Relaxed surfaces of AuRhO2 (R-3m)

Miller indices refer to the conventional cell with roughly a = 3.1 Å, c = 18.2 Å. A slab's termination, or an adsorbate's site, needn't be the most stable one. Unless it was free, the lattice is the bulk crystal's, which may come from another functional.

A (0001) slab (3 Au, 6 O and 3 Rh atoms), relaxed in r2SCAN with the first 4 atoms held:
12
Lattice="3.0962 0 0 -1.5481 2.6814 0 0 0 30.6368" pbc="T T F"
O 0 1.788 13.29
Rh 0 0 14.287
O 1.548 0.894 15.284
Au 1.548 0.894 17.347
O 0 0 7.273
Rh 1.548 0.894 8.168
O 0 1.788 9.179
Au 0 1.788 11.229
O 1.548 0.894 19.4
Rh 0 1.788 20.409
O 0 0 21.354
Au 0 0 23.787

A (01-12) slab (6 Au, 12 O and 6 Rh atoms), relaxed in r2SCAN:
24
Lattice="3.0962 0 0 0 6.3756 0 0 0 28.3661" pbc="T T F"
O 0 2.937 7.269
Rh 1.548 1.787 7.778
Au 0 4.878 7.824
O 0 0.499 8.308
O 1.548 2.125 9.738
Rh 0 0.925 10.309
Au 1.548 4.122 10.325
O 1.548 6.107 10.906
O 0 1.388 12.317
Rh 1.548 0.183 12.897
Au 0 3.369 12.894
O 0 5.35 13.473
O 1.548 0.635 14.893
Au 1.548 2.616 15.472
Rh 0 5.802 15.469
O 1.548 4.597 16.049
O 0 6.254 17.46
Au 0 1.863 18.041
Rh 1.548 5.06 18.057
O 0 3.86 18.628
O 1.548 5.486 20.058
Au 1.548 1.107 20.542
Rh 0 4.198 20.589
O 1.548 3.048 21.097

A (0 1 -1 11) slab (8 Au, 16 O and 8 Rh atoms), relaxed in r2SCAN with the first 14 atoms held:
32
Lattice="3.0962 0 0 1.5481 11.5809 0 0 0 26.7585" pbc="T T F"
O 1.548 1.385 11.087
Au 3.096 4.752 11.421
O 1.548 8.118 11.755
Rh 3.096 9.404 12.129
O 1.548 10.69 12.504
Au 1.548 2.475 12.838
O 3.096 5.842 13.172
Rh 1.548 7.127 13.546
O 3.096 8.413 13.921
Au 3.096 0.199 14.255
O 1.548 3.565 14.589
Rh 3.096 4.851 14.963
O 1.548 6.137 15.338
Au 3.096 9.503 15.672
Au 1.548 10.462 7.936
Au 3.096 8.286 8.383
O 3.096 1.064 8.935
Rh 1.548 2.364 9.379
O 3.096 3.588 9.739
Au 1.548 6.584 9.822
O 3.096 10.431 10.418
Rh 3.096 0.094 10.733
O 3.096 1.305 15.988
Rh 1.548 2.592 16.389
O 3.096 3.837 16.694
Au 1.548 7.287 17.049
O 3.096 10.609 17.399
Rh 3.096 0.324 17.79
O 1.548 1.551 18.097
O 1.548 8.362 18.748
Rh 3.096 9.58 19.075
O 1.548 10.801 19.47

A (10-17) slab (7 Au, 14 O and 7 Rh atoms), relaxed in r2SCAN with the first 14 atoms held:
28
Lattice="3.0962 0 0 -1.5481 8.7521 0 0 0 29.7401" pbc="T T F"
Rh 0 0.416 11.857
O 0 2.391 12.395
Au 1.548 5.751 12.795
O 1.548 0.358 13.195
Rh 1.548 2.333 13.732
O 1.548 4.308 14.27
Au 0 7.667 14.67
O 0 2.275 15.07
Rh 0 4.25 15.607
O 0 6.225 16.145
Au 0 0.832 16.545
O 1.548 4.192 16.945
Rh 1.548 6.167 17.482
O 1.548 8.142 18.02
Au 0 0.957 8.225
O 1.548 7.565 8.765
Au 1.548 3.028 9.025
Rh 0 7.286 9.968
O 1.548 0.405 10.599
Au 0 4.487 10.709
O 1.548 7.176 11.334
Au 1.548 2.738 18.395
O 0 6.155 18.765
Rh 0 8.086 19.338
O 1.548 1.336 19.872
O 1.548 8.056 20.611
Rh 0 1.164 21.252
O 1.548 1.199 22.35

A (0001) slab (12 Au, 24 O and 12 Rh atoms), relaxed in r2SCAN with the first 16 atoms held:
48
Lattice="3.0962 0 0 0 10.7256 0 0 0 30.6368" pbc="T T F"
O 0 1.788 13.29
O 1.548 4.469 13.29
O 0 7.15 13.29
O 1.548 9.832 13.29
Rh 0 0 14.287
Rh 1.548 2.681 14.287
Rh 0 5.363 14.287
Rh 1.548 8.044 14.287
O 1.548 0.894 15.284
O 0 3.575 15.284
O 1.548 6.257 15.284
O 0 8.938 15.284
Au 1.548 0.894 17.347
Au 0 3.575 17.347
Au 1.548 6.257 17.347
Au 0 8.938 17.347
O 0 0.001 7.273
O 1.548 2.682 7.273
O 0 5.364 7.273
O 1.548 8.045 7.273
Rh 1.548 0.895 8.168
Rh 0 3.576 8.168
Rh 1.548 6.258 8.168
Rh 0 8.939 8.168
O 0 1.789 9.179
O 1.548 4.47 9.179
O 0 7.152 9.179
O 1.548 9.833 9.179
Au 0 1.788 11.228
Au 1.548 4.469 11.228
Au 0 7.151 11.228
Au 1.548 9.832 11.228
O 1.548 0.922 19.382
O 0 3.599 19.427
O 1.548 6.22 19.405
O 0 8.929 19.373
Rh 0 1.782 20.393
Rh 0 7.16 20.377
Rh 1.548 9.832 20.373
Rh 1.548 4.47 20.463
O 1.548 8.065 21.288
O 3.096 10.711 21.292
O 1.548 2.639 21.421
O 0 5.395 21.436
Au 1.549 1.596 23.374
Au 0.001 6.419 23.4
Au 0.001 10.471 24.549
Au 1.549 8.273 24.574
